Relaxed surfaces of Hf2Te (P4/nmm)

Miller indices refer to the conventional cell with roughly a = 3.6 Å, c = 10.8 Å. A slab's termination, or an adsorbate's site, needn't be the most stable one. Unless it was free, the lattice is the bulk crystal's, which may come from another functional.

A (001) slab (8 Hf and 4 Te atoms), relaxed in r2SCAN+rVV10:
12
Lattice="3.7791 0 0 0 3.7791 0 0 0 32.6103" pbc="T T F"
Te 0.945 0.945 7.488
Hf 2.834 2.834 8.802
Hf 0.945 0.945 10.542
Hf 2.834 2.834 11.832
Hf 0.945 0.945 13.586
Te 2.834 2.834 14.872
Te 0.945 0.945 17.738
Hf 2.834 2.834 19.024
Hf 0.945 0.945 20.778
Hf 2.834 2.834 22.069
Hf 0.945 0.945 23.808
Te 2.834 2.834 25.123
